Relaxed structures: amorphous SiO2/HfO2 with an oxide layer of 75% Ra and 25% Nd

Each slab has the added oxide between SiO2 below and HfO2 above. Learned potentials melted, quenched and relaxed it. DFT then relaxed only its middle, for up to 12 steps.

A slab (Hf24Nd2O105Ra6Si24), relaxed in r2SCAN:
161
Lattice="10.5 0 0 0 10.5 0 0 0 30" pbc="T T F"
O 0.8 4.905 5.221
O 2.121 7.28 5.205
O 3.674 9.359 5.51
O 4.831 1.484 5.614
O 0.813 2.128 5.566
O 10.127 7.461 5.576
O 3.021 3.514 5.681
Si 0.868 6.426 5.788
O 6.137 9.443 5.845
Si 1.425 3.586 5.969
O 0.05 10.174 5.979
Si 4.831 10.38 6.088
Si 3.241 7.932 6.176
Si 4.372 2.923 6.37
O 5.405 4.219 6.354
O 4.287 6.705 6.361
Si 9.913 8.779 6.529
O 6.742 6.724 6.597
Si 0.687 0.964 6.716
Si 6.857 8.357 6.841
O 8.355 8.876 6.759
Si 5.452 5.758 6.968
O 1.055 6.288 7.407
O 2.126 0.716 7.458
O 1.073 3.748 7.544
O 2.691 8.242 7.694
O 4.603 10.493 7.681
O 10.264 1.556 7.939
O 4.023 2.496 7.913
O 0.096 8.623 7.991
Si 3.498 0.993 8.311
Si 1.317 7.613 8.297
O 6.269 8.581 8.327
O 5.309 5.519 8.574
Si 0.381 2.865 8.699
O 9.652 3.63 9.444
O 1.469 2.496 9.828
O 1.466 7.237 9.838
O 3.384 0.664 9.874
Si 6.389 8.685 9.919
Si 5.316 5.938 10.133
O 7.683 9.546 10.358
O 6.391 7.141 10.489
O 9.008 1.453 10.648
O 5.017 9.251 10.581
O 3.885 6.524 10.659
O 1.888 4.808 10.844
Si 9.269 3.046 10.923
Si 2.275 6.335 10.91
O 5.68 4.7 11.081
Si 3.802 10.204 11.078
Si 1.588 3.256 11.293
Si 8.285 0.202 11.363
O 8.072 3.881 11.565
O 2.54 9.409 11.712
O 0.051 3.235 11.891
O 6.993 0.952 12
O 2.595 2.635 12.299
Si 6.726 4.373 12.303
O 4.431 0.48 12.36
O 1.924 6.948 12.366
O 9.246 10.014 12.447
Si 5.918 0.301 12.973
Si 2.117 8.432 12.99
O 6.158 3.137 13.161
O 6.829 5.622 13.303
O 6.402 9.332 13.332
Nd 5.396 7.405 13.379
O 0.787 8.986 13.706
Si 9.894 9.894 13.951
O 3.308 8.358 14.059
Ra 2.518 1.25 14.336
O 5.818 0.968 14.468
O 10.369 0.786 14.566
Si 5.861 2.648 14.67
O 8.933 9.091 14.972
O 4.389 3.08 15.125
O 5.853 7.717 15.544
O 7.004 2.84 15.782
Nd 6.84 9.772 15.952
Ra 6.963 5.465 16.32
Ra 9.757 2.14 16.803
Ra 3.566 7.638 16.954
Ra 10.291 7.975 17.062
O 1.505 5.885 17.438
O 5.069 10.26 17.444
O 8.278 0.097 17.622
O 1.713 0.73 17.62
Ra 4.576 2.607 17.625
O 4.797 5.464 17.839
O 8.857 6.07 17.869
Hf 1.465 5.222 19.21
O 10.14 1.336 19.333
O 10.203 4.013 19.331
O 3.168 9.166 19.345
Hf 1.514 0.213 19.43
O 3.095 3.893 19.391
O 6.904 4.005 19.373
O 10.251 9.339 19.424
Hf 5.035 10.268 19.407
O 6.684 6.464 19.549
O 6.796 9.161 19.457
Hf 8.428 0.106 19.623
Hf 8.554 5.449 19.687
O 6.39 1.26 19.764
Hf 4.958 5.381 19.773
O 3.606 1.202 19.88
O 3.027 6.435 19.879
O 0.189 6.572 19.985
Hf 10.213 2.702 20.911
Hf 3.028 2.77 21.036
Hf 6.891 2.812 20.968
Hf 6.748 7.878 21.009
Hf 3.327 8.037 21.038
Hf 10.147 8.129 21.05
O 1.409 1.514 21.07
O 8.49 1.57 21.138
O 8.508 6.853 21.193
O 4.971 3.783 21.346
O 4.998 6.801 21.319
O 4.953 9.341 21.402
O 8.473 9.363 21.446
O 1.435 4.058 21.462
O 8.527 4.082 21.458
O 1.508 9.013 21.479
O 3.23 2.867 23.123
O 6.727 2.869 23.125
O 10.228 2.864 23.127
O 3.229 8.116 23.139
O 6.727 8.117 23.139
O 10.228 8.113 23.138
O 3.229 0.142 23.326
O 6.732 0.142 23.329
O 10.229 0.136 23.331
O 3.228 5.394 23.324
O 6.734 5.394 23.329
O 10.231 5.392 23.325
Hf 1.479 4.279 23.609
Hf 4.98 4.282 23.609
Hf 8.482 4.279 23.612
Hf 1.481 9.527 23.622
Hf 4.979 9.529 23.622
Hf 8.478 9.527 23.624
Hf 3.231 1.618 24.708
Hf 6.73 1.617 24.71
Hf 10.23 1.613 24.711
Hf 3.23 6.86 24.718
Hf 6.732 6.862 24.72
Hf 10.231 6.86 24.718
O 1.48 0.469 25.141
O 4.98 0.47 25.139
O 8.48 0.468 25.144
O 1.482 2.908 25.08
O 4.976 2.91 25.08
O 8.476 2.906 25.082
O 1.479 5.713 25.14
O 4.98 5.715 25.138
O 8.485 5.713 25.143
O 1.48 8.155 25.094
O 4.979 8.155 25.094
O 8.475 8.154 25.096

A slab (Hf24Nd2O105Ra6Si24), relaxed in r2SCAN:
161
Lattice="10.5 0 0 0 10.5 0 0 0 30" pbc="T T F"
O 8.537 1.519 5.255
O 7.627 9.33 5.291
O 7.318 6.586 5.357
O 8.149 4.062 5.53
O 9.685 7.836 5.487
O 0.241 3.421 5.598
O 1.026 5.926 5.761
Si 9.214 2.897 5.914
O 5.529 4.662 5.902
Si 8.112 7.9 5.921
Si 7.677 0.293 5.986
O 2.837 4.144 6.149
Si 7.079 5.138 6.091
Si 0.442 7.311 6.34
O 6.146 0.677 6.419
Si 1.261 4.443 6.399
O 1.574 8.473 6.605
Si 4.309 4.074 6.827
O 4.557 2.524 7.14
O 8.451 0.153 7.403
O 9.367 2.627 7.512
O 7.882 7.853 7.542
Si 5.653 1.527 7.738
O 7.405 5.312 7.683
O 10.353 6.924 7.79
O 3.285 7.091 7.903
O 0.984 4.418 8.018
Si 2.449 8.462 7.989
Si 8.473 1.536 8.272
O 7.002 2.208 8.341
O 4.376 4.827 8.262
O 3.362 9.729 8.337
Si 7.291 6.694 8.531
O 5.745 7.101 8.679
O 2.067 2.082 8.829
Si 4.351 6.326 8.838
O 5.195 0.659 8.987
Si 2.528 0.556 9.282
Si 9.816 7.295 9.298
Si 1.194 3.464 9.384
O 1.837 8.04 9.533
O 1.054 10.451 9.541
O 9.594 8.863 9.636
O 9.048 1.013 9.667
O 8.362 6.608 9.719
Si 10.052 10.345 10.099
O 4.761 2.916 10.205
O 10.37 3.388 10.282
Si 4.921 1.331 10.45
O 2.302 4.182 10.373
O 4.348 5.897 10.377
O 0.118 6.551 10.524
O 3.418 0.68 10.659
O 6.587 4.65 10.662
Si 5.028 4.42 10.768
Si 1.471 7.355 10.962
O 6.13 0.958 11.432
O 10.062 0.021 11.716
Nd 8.5 4.566 11.654
O 2.409 6.383 11.813
Si 2.562 4.753 11.865
O 1.138 8.468 12.073
O 4.162 4.342 12.203
O 8.285 2.438 12.456
Si 7.008 1.461 12.753
Si 0.435 9.693 12.787
O 1.554 4.243 12.986
O 1.579 0.213 13.305
O 7.563 0.054 13.405
O 7.01 5.043 13.527
Nd 0.237 2.328 13.593
O 5.901 2.193 13.661
O 9.917 9.237 13.995
Hf 5.428 4.058 14.189
O 0.055 6.515 14.618
Si 8.614 10.229 14.624
O 3.972 10.482 14.745
Si 2.445 0.387 14.781
O 3.633 4.88 14.777
Ra 5.096 8.201 14.908
Hf 1.551 5.21 15.047
O 9.38 1.05 15.085
O 0.065 3.809 15.116
O 2.069 1.897 15.16
O 2.413 7.153 15.648
Hf 0.693 8.094 15.672
O 7.831 9.355 15.697
O 1.583 9.897 15.738
O 5.978 3.814 16.021
Ra 8.427 4.942 16.074
O 6.787 6.853 16.784
Ra 5.012 1.423 17.084
O 1.216 5.255 17.109
O 10.079 8.443 17.233
Ra 4.233 5.451 17.33
O 5.673 9.274 17.441
Ra 0.379 1.228 17.494
Hf 7.559 8.424 17.582
O 3.945 3.261 18.705
O 9.936 3.557 18.745
O 9.153 6.63 18.729
Hf 0.274 5.427 18.818
O 8.734 10.009 18.784
O 3.505 10.432 18.983
O 4.202 7.156 19.283
Hf 10.17 8.49 19.361
Hf 5.022 9.123 19.353
O 1.227 7.163 19.58
O 6.882 8.255 19.552
O 0.923 9.951 19.638
O 6.164 0.229 19.939
O 1.618 4.692 20.217
O 1.516 2.01 20.309
Hf 3.19 3.304 20.442
Ra 7.032 5.854 20.537
Hf 7.942 10.333 20.588
Hf 2.488 0.109 20.656
Hf 10.307 3.123 20.672
Hf 2.881 6.759 20.656
O 9.086 1.537 21.029
O 9.466 4.883 21.101
O 4.034 5.108 21.11
O 3.533 8.713 21.114
O 9.138 8.688 21.092
O 3.871 1.556 21.177
O 5.566 3.316 22.747
O 5.563 10.326 22.746
O 0.318 3.311 22.768
O 0.317 6.815 22.771
O 5.564 6.82 22.75
O 0.318 10.318 22.77
O 3.034 6.819 22.948
O 3.034 10.319 22.949
O 3.037 3.318 22.951
O 8.291 3.312 22.956
O 8.291 6.816 22.958
O 8.291 10.315 22.953
Hf 4.154 1.569 23.23
Hf 4.152 5.069 23.231
Hf 4.152 8.57 23.229
Hf 9.409 1.564 23.25
Hf 9.406 5.064 23.253
Hf 9.407 8.567 23.253
Hf 6.814 3.314 24.336
Hf 6.814 6.817 24.337
Hf 6.814 10.318 24.335
Hf 1.573 3.315 24.35
Hf 1.573 6.817 24.351
Hf 1.573 10.317 24.351
O 0.278 1.568 24.727
O 5.522 1.573 24.707
O 0.276 5.066 24.727
O 5.521 5.071 24.704
O 0.277 8.568 24.727
O 5.521 8.576 24.7
O 2.722 1.566 24.768
O 7.964 1.563 24.769
O 2.72 5.068 24.765
O 7.96 5.064 24.768
O 2.721 8.567 24.767
O 7.961 8.567 24.77

A slab (Hf24Nd2O105Ra6Si24), relaxed in r2SCAN:
161
Lattice="10.5 0 0 0 10.5 0 0 0 30" pbc="T T F"
O 0.289 7.352 5.293
O 8.168 8.371 5.291
O 5.524 9.154 5.423
O 7.539 0.433 5.451
O 8.546 5.795 5.5
O 2.95 8.216 5.498
O 7.878 3.098 5.827
Si 9.219 7.242 5.826
Si 7.068 9.426 5.893
O 3.415 0.221 6.153
O 9.895 1.526 6.22
O 10.325 4.081 6.198
Si 1.636 7.568 6.219
Si 4.06 9.236 6.152
Si 8.265 1.59 6.328
O 1.94 2.366 6.346
Si 8.732 4.411 6.319
Si 0.412 2.685 6.763
O 2.099 6.208 6.992
Si 2.875 1.327 7.197
O 9.375 7.399 7.443
O 1.203 8.597 7.409
O 7.112 9.356 7.525
O 4.313 8.902 7.703
O 4.19 2.051 7.843
O 7.849 1.303 7.907
O 8.316 4.594 7.863
Si 10.303 8.498 8.206
O 9.588 9.929 8.157
O 1.874 0.763 8.387
O 0.317 2.795 8.392
O 5.764 4.244 8.392
O 3.12 4.274 8.417
Si 2.657 5.803 8.466
Si 8.041 10.284 8.492
Si 4.426 3.384 8.745
O 3.954 6.67 8.922
Si 7.192 4.679 9.004
Si 4.164 8.275 9.17
Si 1.014 1.754 9.413
O 1.456 5.815 9.484
O 6.876 6.087 9.754
O 0.035 8.038 9.758
O 5.431 8.711 10.031
O 7.724 9.943 10.022
O 7.879 3.778 10.147
O 2.93 8.861 10.11
O 4.552 2.882 10.297
O 2.043 2.518 10.408
O 10.451 1.127 10.477
O 9.596 5.774 10.51
Si 0.467 6.6 10.466
Si 6.604 9.249 11.006
Si 3.397 2.213 11.224
Si 8.841 4.533 11.214
Si 6.707 6.325 11.368
O 3.524 0.604 11.467
O 7.275 7.852 11.586
Si 3.031 9.559 11.568
O 8.105 1.786 11.694
Si 9.7 1.877 11.772
O 9.988 3.522 11.755
O 5.233 6.097 11.914
O 1.18 6.743 11.869
O 7.766 5.328 12.194
O 6.288 10.194 12.215
O 3.343 3.036 12.626
Ra 9.604 8.925 12.628
O 1.739 9.422 12.597
Nd 3.206 5.649 12.702
O 3.948 8.687 12.654
O 9.991 1.209 13.206
O 5.711 2.295 13.522
Hf 7.68 1.915 13.662
Si 2.677 8.64 13.816
Si 4.301 2.92 14.065
O 2.36 7.139 14.249
Nd 5.225 10.322 14.253
O 4.291 4.497 14.46
O 8.246 3.379 14.69
O 8.882 7.532 14.831
O 7.67 0.34 14.904
O 6.197 8.523 15.03
O 3.063 9.599 14.992
O 3.782 1.887 15.14
Ra 6.868 5.702 15.258
Hf 8.018 8.997 15.83
Ra 10.125 1.75 16.2
Ra 0.49 6.716 16.436
O 9.979 9.356 16.737
O 0.535 3.941 17.036
Ra 3.568 3.781 17.479
O 7.25 8.358 17.467
Ra 3.553 9.406 17.75
O 1.5 0.565 18.392
O 5.769 2.666 18.383
O 5.704 5.433 18.411
O 8.752 0.344 18.628
O 8.824 2.979 18.609
O 8.827 5.547 18.557
O 1.758 5.419 18.67
Hf 0.025 9.646 18.704
O 5.611 10.485 18.748
O 1.289 8.105 18.84
Hf 10.491 4.29 18.89
Hf 7.095 3.965 19.02
Hf 7.268 9.419 19.176
O 3.809 7.614 19.558
O 9.175 8.426 19.608
O 3.502 2.498 19.741
Hf 5.306 1.471 20.077
O 0.323 2.727 20.145
Hf 5.261 6.42 20.129
Hf 2.07 6.662 20.13
Hf 1.959 1.367 20.23
Hf 8.89 1.598 20.228
O 6.801 7.771 20.22
Hf 8.659 6.666 20.251
O 7.09 2.646 20.536
O 0.077 0.15 20.635
O 0.038 5.695 20.61
O 3.574 0.156 20.688
O 7.11 5.278 20.677
O 3.605 5.371 20.735
O 7.227 0.182 20.759
O 1.852 1.334 22.338
O 5.348 1.331 22.336
O 8.851 1.329 22.336
O 1.844 6.582 22.332
O 5.351 6.58 22.334
O 8.853 6.579 22.334
O 1.849 4.056 22.527
O 5.351 4.054 22.528
O 8.851 4.051 22.523
O 1.851 9.308 22.529
O 5.35 9.304 22.526
O 8.851 9.303 22.525
Hf 0.099 5.173 22.816
Hf 3.6 5.172 22.815
Hf 7.102 5.171 22.816
Hf 0.101 10.424 22.819
Hf 3.601 10.425 22.82
Hf 7.101 10.422 22.818
Hf 1.85 2.588 23.92
Hf 5.35 2.586 23.919
Hf 8.851 2.587 23.918
Hf 1.849 7.836 23.916
Hf 5.35 7.837 23.916
Hf 8.851 7.836 23.917
O 0.101 1.296 24.291
O 3.601 1.297 24.293
O 7.1 1.295 24.288
O 0.098 3.738 24.345
O 3.6 3.738 24.345
O 7.102 3.737 24.346
O 0.1 6.545 24.29
O 3.596 6.546 24.283
O 7.102 6.545 24.286
O 0.099 8.987 24.346
O 3.601 8.987 24.345
O 7.099 8.986 24.345

A slab (Hf24Nd2O105Ra6Si24), relaxed in r2SCAN:
161
Lattice="10.5 0 0 0 10.5 0 0 0 30" pbc="T T F"
O 8.62 4.161 5.173
O 0.747 5.16 5.331
O 5.714 4.137 5.366
O 2.702 7.331 5.459
O 5.277 7.773 5.645
O 3.892 2.138 5.793
Si 7.195 4.681 5.844
O 7.341 6.293 5.782
Si 10.064 4.243 5.993
Si 2.022 5.938 6.048
O 3.81 9.864 5.971
O 3.202 4.806 6.082
Si 4.367 3.67 6.216
Si 3.845 8.242 6.213
O 0.061 2.708 6.342
O 7.486 8.92 6.431
Si 6.628 7.547 6.499
O 9.301 0.423 6.612
Si 3.911 0.792 6.751
O 9.757 8.275 7.345
Si 8.727 9.537 7.263
O 7.202 4.192 7.382
O 9.688 4.899 7.444
O 1.394 6.51 7.431
Si 9.943 1.676 7.466
O 5.21 1.019 7.747
O 2.667 0.768 7.762
O 4.679 3.568 7.805
O 3.847 7.892 7.817
O 6.277 7.185 8.066
Si 0.535 7.675 8.151
Si 8.517 4.153 8.301
O 8.979 2.593 8.418
O 1.433 8.998 8.395
O 0.371 0.977 8.598
Si 5.148 2.332 8.734
O 8.257 10.079 8.713
Si 1.675 0.043 8.799
Si 4.896 7.31 8.924
O 4.264 5.883 9.445
O 6.538 2.701 9.519
O 8.336 5.069 9.578
O 0.176 7.02 9.601
O 1.731 4.715 9.725
O 4.059 2.158 9.907
O 2.124 0.101 10.341
O 4.805 8.152 10.257
O 6.241 10.238 10.347
Si 7.87 10.258 10.284
Si 3.134 5.261 10.416
Si 0.831 5.87 10.529
O 8.161 1.22 10.951
Si 7.11 2.465 11.051
Si 8.516 5.163 11.168
O 8.45 9.032 11.207
O 2.229 6.36 11.32
Si 5.307 9.301 11.252
O 3.892 4.247 11.434
Si 4.218 2.636 11.458
O 10.127 5.318 11.474
O 7.704 6.479 11.635
O 7.886 3.759 11.679
Si 2.612 0.24 11.89
O 5.74 2.273 11.915
O 4.098 10.006 11.976
O 3.077 1.816 12.243
Si 7.761 7.996 12.3
O 6.189 8.528 12.377
O 1.708 10.214 13.033
Ra 4.975 6.208 13.622
O 8.19 7.823 13.796
O 4.874 3.704 14.26
O 8.309 10.332 14.482
Ra 0.141 8.941 14.714
O 7.22 2.506 14.991
O 6.974 5.216 15.015
Ra 3.752 1.231 15.16
Si 6.219 3.769 15.179
Hf 7.093 8.965 15.428
O 5.489 7.794 15.642
O 10.392 1.916 15.79
Hf 8.486 1.216 15.918
O 2.02 10.119 16.325
O 6.526 0.107 16.511
O 5.691 3.863 16.749
Ra 10.258 4.612 16.757
O 8.003 7.987 16.816
O 9.615 10.186 16.938
O 0.105 7.403 17.197
Hf 0.821 0.851 17.27
O 2.536 2.24 17.313
Nd 6.616 6 17.306
O 8.31 2.356 17.669
Ra 2.429 7.893 18.109
Nd 6.01 2.16 18.216
Hf 9.375 8.451 18.399
O 0.349 2.466 18.665
O 4.815 6.327 18.695
Ra 5.747 8.942 18.7
O 8.212 4.735 18.839
O 1.446 4.944 18.875
O 0.695 9.889 18.944
O 4.53 0.651 19.137
Hf 2.368 3.124 19.113
O 8.063 9.966 19.096
O 7.712 7.286 19.237
O 4.373 3.597 19.334
Hf 9.046 2.901 19.522
O 10.118 6.916 20.028
O 7.273 2.067 20.124
Hf 4.376 5.353 20.365
O 2.324 1.594 20.457
Hf 8.201 5.895 20.518
O 2.785 6.73 20.547
Hf 1.11 5.75 20.744
Hf 0.808 0.162 20.76
Hf 7.994 0.266 20.837
O 9.729 1.441 20.783
Hf 4.088 0.672 20.992
O 9.677 4.367 21.016
O 6.281 5.217 21.02
O 2.599 4.205 21.112
O 2.737 9.699 21.131
O 9.671 9.45 21.195
O 6.059 10.042 21.17
O 0.931 2.434 22.73
O 4.429 2.439 22.727
O 7.938 2.434 22.729
O 0.934 7.683 22.737
O 4.433 7.688 22.735
O 7.942 7.683 22.738
O 0.932 4.962 22.93
O 4.434 4.966 22.922
O 7.935 4.962 22.927
O 0.93 10.211 22.933
O 4.431 10.213 22.927
O 7.934 10.21 22.931
Hf 9.684 3.849 23.215
Hf 2.683 3.851 23.211
Hf 6.183 3.852 23.21
Hf 2.68 9.1 23.22
Hf 6.182 9.101 23.219
Hf 9.683 9.098 23.224
Hf 0.931 1.189 24.317
Hf 4.431 1.189 24.311
Hf 7.932 1.186 24.316
Hf 0.934 6.434 24.322
Hf 4.435 6.436 24.317
Hf 7.936 6.433 24.321
O 2.682 0.043 24.742
O 6.18 0.043 24.74
O 9.68 0.041 24.745
O 2.68 2.484 24.686
O 6.18 2.483 24.681
O 9.681 2.482 24.691
O 2.687 5.289 24.739
O 6.184 5.289 24.738
O 9.683 5.287 24.743
O 2.682 7.732 24.693
O 6.185 7.731 24.691
O 9.687 7.73 24.7

A slab (Hf24Nd2O105Ra6Si24), relaxed in r2SCAN:
161
Lattice="10.5 0 0 0 10.5 0 0 0 30" pbc="T T F"
O 6.755 5.609 5.419
O 3.919 6.022 5.409
O 9.316 6.219 5.427
O 10.026 8.776 5.426
O 8.464 3.611 5.594
O 1.366 6.71 5.592
O 8.96 0.891 5.808
Si 8.218 5.173 5.993
Si 10.4 7.28 5.994
O 2.693 2.35 6.106
Si 5.292 5.45 6.093
O 5.055 3.831 6.16
O 0.951 0.298 6.273
Si 9.948 10.167 6.276
Si 2.692 6.386 6.444
Si 8.991 2.382 6.513
O 4.995 1.237 6.801
Si 4.161 2.634 6.778
O 0.071 2.704 6.785
Si 1.38 1.749 6.872
O 3.12 7.67 7.338
O 5.299 9.043 7.412
O 2.547 5.173 7.537
O 5.401 6.365 7.46
O 8.339 5.241 7.612
O 10.437 7.407 7.624
O 9.418 9.768 7.774
Si 5.199 0.071 7.927
O 8.08 2.36 7.866
Si 4.609 7.704 7.995
O 3.86 3.095 8.3
O 1.715 1.569 8.435
O 6.625 0.3 8.634
Si 9.597 8.398 8.624
O 3.906 0.121 8.905
Si 3.162 4.442 8.864
O 8.208 7.57 8.893
Si 8.342 5.941 9.052
Si 7.465 1.571 9.18
Si 2.481 0.58 9.443
O 1.667 9.699 9.498
O 4.494 7.836 9.578
O 4.379 5.179 9.679
O 7.035 5.356 9.798
O 6.355 2.482 9.979
O 2.078 4.202 10.044
O 9.612 5.54 9.971
O 9.997 8.642 10.136
O 8.548 1.153 10.353
Si 5.675 5.371 10.64
Si 0.975 8.94 10.722
O 2.522 1.243 10.895
O 1.626 7.453 10.882
Si 5.052 8.205 11.059
O 5.974 9.436 11.196
O 9.267 3.382 11.415
Si 9.602 4.945 11.492
O 5.698 6.738 11.528
Si 5.997 2.607 11.565
Si 2.127 4.473 11.639
O 5.671 4.199 11.78
Si 8.787 1.905 11.86
O 4.743 1.789 12.136
O 0.65 4.935 12.112
O 3.043 5.737 12.142
O 3.803 8.294 12.122
O 0.815 9.639 12.1
Si 2.531 7.318 12.207
Ra 8.242 9.157 12.199
Si 3.131 1.671 12.323
O 7.253 2.103 12.437
O 2.611 3.232 12.534
O 8.867 5.851 12.566
O 9.597 1.075 12.93
O 2.791 0.828 13.62
O 1.834 7.579 13.62
Nd 0.016 6.313 14.187
O 9.501 8.256 14.294
Nd 0.942 9.947 14.335
Ra 4.644 5.878 14.417
O 7.264 9.795 15.559
O 5.524 3.884 15.697
Ra 4.495 1.44 15.848
O 1.966 5.677 15.824
O 7.211 6.394 15.835
O 8.198 2.776 16.105
Hf 8.427 8.155 16.074
O 1.692 1.043 16.274
O 9.814 9.963 16.27
O 9.95 6.728 16.406
O 1.77 8.772 16.464
Hf 8.175 0.81 16.59
Ra 0.365 3.335 16.572
Hf 7.083 4.549 16.679
Hf 1.294 6.912 17.195
Hf 0.94 10.372 17.618
O 6.596 0.93 17.78
O 9.675 1.152 17.995
O 7.999 8.472 18.046
O 5.798 5.023 18.198
O 8.378 4.652 18.405
O 0.722 5.19 18.414
O 0.209 8.438 18.607
Ra 5.252 8.299 18.705
O 4.251 1.826 18.775
O 2.619 7.08 18.896
O 2.676 9.721 19.134
O 1.392 1.441 19.214
Ra 3.266 4.547 19.506
Hf 6.394 1.383 19.704
Hf 9.795 5.096 19.749
Hf 8.91 8.537 19.815
O 7.993 2.561 19.883
Hf 6.73 4.991 19.934
Hf 3.176 0.925 20.028
Hf 9.665 1.438 19.98
O 7.998 10.382 20.042
O 8.19 6.568 20.096
Hf 1.597 8.282 20.078
O 5.592 3.268 20.504
O 10.479 3.297 20.478
O 5.414 6.395 20.467
O 0.241 6.798 20.544
O 0.088 9.97 20.512
O 5.11 10.401 20.458
O 3.923 1.415 22.107
O 9.173 1.42 22.105
O 3.927 4.916 22.108
O 9.176 4.921 22.106
O 3.929 8.421 22.11
O 9.18 8.413 22.108
O 1.198 1.415 22.301
O 6.448 1.416 22.304
O 1.202 4.916 22.303
O 6.452 4.917 22.302
O 1.207 8.415 22.301
O 6.454 8.414 22.303
Hf 0.084 3.166 22.588
Hf 5.333 3.166 22.591
Hf 0.086 6.666 22.592
Hf 5.337 6.665 22.592
Hf 0.087 10.164 22.588
Hf 5.335 10.164 22.592
Hf 2.669 1.414 23.69
Hf 7.918 1.416 23.689
Hf 2.669 4.913 23.691
Hf 7.921 4.916 23.691
Hf 2.673 8.414 23.693
Hf 7.923 8.414 23.692
O 1.52 3.163 24.117
O 3.961 3.165 24.06
O 6.771 3.167 24.118
O 9.211 3.168 24.057
O 1.523 6.665 24.121
O 3.964 6.663 24.061
O 6.774 6.665 24.12
O 9.215 6.665 24.063
O 1.522 10.163 24.117
O 3.964 10.166 24.065
O 6.773 10.164 24.118
O 9.213 10.167 24.056

A slab (Hf24Nd2O105Ra6Si24), relaxed in r2SCAN:
161
Lattice="10.5 0 0 0 10.5 0 0 0 30" pbc="T T F"
O 10.116 6.56 5.448
O 10.09 9.16 5.378
O 9.346 1.275 5.462
O 9.196 4.045 5.594
O 2.081 8.043 5.688
Si 0.441 7.893 5.96
O 7.469 5.895 6.128
Si 9.087 5.543 6.239
Si 9.2 10.285 6.154
O 4.703 9.292 6.278
O 7.614 9.796 6.25
O 5.853 1.203 6.444
Si 9.341 2.633 6.383
O 4.55 5.86 6.435
Si 3.198 8.731 6.76
Si 6.062 10.117 6.79
O 5.995 3.833 6.905
Si 6.083 5.442 6.902
O 0.166 2.857 7.285
Si 6.465 2.39 7.387
O 8.076 2.392 7.363
O 2.293 9.936 7.354
Si 3.392 6.002 7.636
O 0.282 7.858 7.601
O 10.027 10.475 7.559
O 1.754 5.787 7.702
O 9.614 5.577 7.816
O 3.493 7.612 7.913
O 6.267 6.156 8.345
Si 1.002 10.329 8.254
Si 0.398 6.431 8.412
O 6.15 9.936 8.406
O 3.85 4.76 8.606
O 1.461 1.271 8.835
Si 0.568 2.601 8.827
O 6.029 2.026 8.905
O 1.393 3.845 9.478
Si 6.35 0.547 9.602
O 0.702 9.45 9.573
O 9.777 2.445 9.768
Si 2.888 4.33 9.842
Si 6.469 6.057 9.96
O 0.451 6.794 9.955
O 7.922 0.549 10.114
O 6.516 4.485 10.429
O 7.805 6.766 10.518
O 3.575 3.142 10.677
O 5.169 6.707 10.727
Si 0.532 8.3 10.668
O 5.399 0.184 10.807
O 2.743 5.636 10.825
Si 8.999 1.497 10.874
O 9.671 8.341 11.527
O 1.878 8.421 11.528
O 8.123 2.698 11.639
Si 6.829 3.613 11.743
Si 4.004 6.174 11.725
Si 8.379 7.437 11.928
O 10.002 1.036 11.996
O 5.614 2.595 12.238
Si 4.134 3.271 12.186
O 4.443 4.84 12.525
O 7.235 8.26 12.642
Ra 0.326 3.483 12.723
Nd 5.469 9.613 12.71
O 3.717 7.307 12.843
O 8.913 6.223 12.94
O 7.003 4.47 13.091
Si 2.423 8.408 13.066
O 3.024 2.712 13.186
O 3.259 9.702 13.539
O 1.246 8.006 14.03
Si 8.029 5.347 14.058
O 6.264 0.207 14.568
O 9.005 4.173 14.646
Nd 6.817 2.418 14.829
Si 2.985 3.248 14.831
O 2.383 4.736 14.827
O 7.172 6.083 15.14
O 4.562 3.152 15.238
Ra 0.495 10.313 15.361
O 1.991 2.162 15.476
O 8.615 0.994 15.646
Ra 0.455 6.345 15.816
Ra 4.63 6.238 15.906
Ra 3.931 0.291 16.101
Hf 7.522 9.933 16.229
O 8.984 8.664 16.552
O 5.811 8.834 16.625
O 2.453 8.188 16.737
O 6.453 2.112 17.051
Ra 9.274 3.066 17.4
O 0.883 1.718 18.191
O 0.842 4.545 18.239
O 3.928 4.429 18.308
O 7.195 4.473 18.334
O 0.326 7.176 18.311
O 7.5 10.038 18.296
O 3.881 1.901 18.37
Hf 5.624 3.173 18.5
O 0.431 9.664 18.459
O 3.899 9.712 18.531
Hf 2.102 8.418 18.625
Hf 5.724 8.626 18.609
Hf 9.207 8.381 18.724
Hf 2.213 3.083 18.75
O 4.523 7.082 18.769
O 7.287 7.363 18.861
O 9.167 1.648 19.759
Hf 0.477 0.628 19.878
Hf 7.635 5.599 19.935
Hf 0.45 5.731 19.858
Hf 3.91 0.592 19.989
Hf 7.562 0.605 20.047
O 5.901 1.795 19.951
Hf 3.86 5.649 19.955
O 2.206 6.883 19.989
O 9.279 6.91 20.157
O 2.215 1.765 20.329
O 2.23 4.381 20.419
O 9.254 4.444 20.366
O 5.69 4.669 20.401
O 9.158 9.646 20.399
O 2.216 9.739 20.403
O 5.758 9.698 20.404
O 0.471 0.36 22.072
O 3.983 0.355 22.076
O 7.483 0.36 22.074
O 0.466 5.608 22.069
O 3.982 5.605 22.071
O 7.471 5.611 22.072
O 0.472 3.084 22.263
O 3.975 3.079 22.261
O 7.472 3.084 22.265
O 0.477 8.335 22.259
O 3.98 8.332 22.264
O 7.478 8.333 22.269
Hf 2.223 4.198 22.55
Hf 5.724 4.202 22.555
Hf 9.221 4.203 22.553
Hf 2.228 9.451 22.555
Hf 5.731 9.45 22.558
Hf 9.228 9.455 22.556
Hf 0.474 6.868 23.649
Hf 0.472 1.618 23.654
Hf 3.976 1.617 23.655
Hf 7.475 1.617 23.655
Hf 3.977 6.865 23.652
Hf 7.477 6.865 23.657
O 2.225 0.326 24.023
O 5.731 0.327 24.027
O 9.228 0.327 24.029
O 2.224 5.575 24.015
O 5.726 5.575 24.028
O 9.222 5.576 24.025
O 2.224 2.767 24.08
O 5.721 2.768 24.084
O 9.223 2.769 24.082
O 2.225 8.015 24.081
O 5.725 8.017 24.086
O 9.23 8.018 24.082
